Computed properties of FrFeF6 (R-3m)

FrFeF6 was built from FrRuF6 (R-3m; itself a constructed crystal) by replacing Ru by Fe.

HSE06: hybrid DFT (our DFT code), gave the structure
r2SCAN: meta-GGA DFT (our DFT code), relaxed for itself
PBEsol+SOC: plane-wave DFT (VASP), at the HSE06 geometry

Computing times, on virtual CPUs of a shared AMD EPYC server
Method | k-points | One run
HSE06 (our DFT code) | 5×5×5 | 55 s on 6 CPUs
r2SCAN (our DFT code) | 5×5×5 | 53 s on 1 CPU
PBEsol+SOC (VASP) | 5×5×5 | not given
r2SCAN+rVV10 (our DFT code) | 5×5×5 | 39 s on 1 CPU
HSE03 (our DFT code) | 3×3×3 | 74 s on 1 CPU
One run is the wall time to compute the 8-atom cell from scratch, at fixed geometry with those k-points, plus any analysis of its bands, orbitals and charges, which differs between methods. Semilocal runs correct the energies, forces and stresses of HSE03 (our DFT code) for a coarse k-mesh, and a single run's time leaves them out.

Bulk FrFeF6 was computed with parallel spins. At its relaxed geometry under PBEsol, the lower of two antiparallel starts ends within 15 meV per magnetic atom, so the true order is left open.

The crystal is trigonal (R-3m). Its primitive cell in POSCAR format:
FrFeF6
1.0
4.0301 2.3268 2.7298
-4.0301 2.3268 2.7298
0 -4.6536 2.7298
F Fe Fr
6 1 1
Direct
0.7253 0.4206 0.7253
0.2747 0.5794 0.2747
0.7253 0.7253 0.4206
0.2747 0.2747 0.5794
0.4206 0.7253 0.7253
0.5794 0.2747 0.2747
0.5 0.5 0.5
0 0 0

Fe has 6 F at 1.74 Å.

At 0 K, HSE06 finds a vibration that is very soft or unstable.

Band gap (eV): HSE06 gives 4.12, r2SCAN gives 2.35, PBEsol+SOC gives 1.70
Formation energy (eV/atom): HSE06 gives −2.173, r2SCAN gives −2.384
Spin moment per atom (μB): HSE06 gives 0.38, r2SCAN gives 0.38, PBEsol+SOC gives 0.37
Volume per atom (Å³): HSE06 gives 19.20, r2SCAN gives 18.05
Harmonic-mean hole mass (m_e): r2SCAN gives 5.97
Highest TO phonon at Γ (cm⁻¹): HSE06 gives 686, r2SCAN gives 681

In VASP, PBEsol gives a band gap of 1.61 eV (while in our DFT code it gives 1.76 eV) and a volume per atom of 17.68 Å³ (while in our DFT code it gives 18.05 Å³).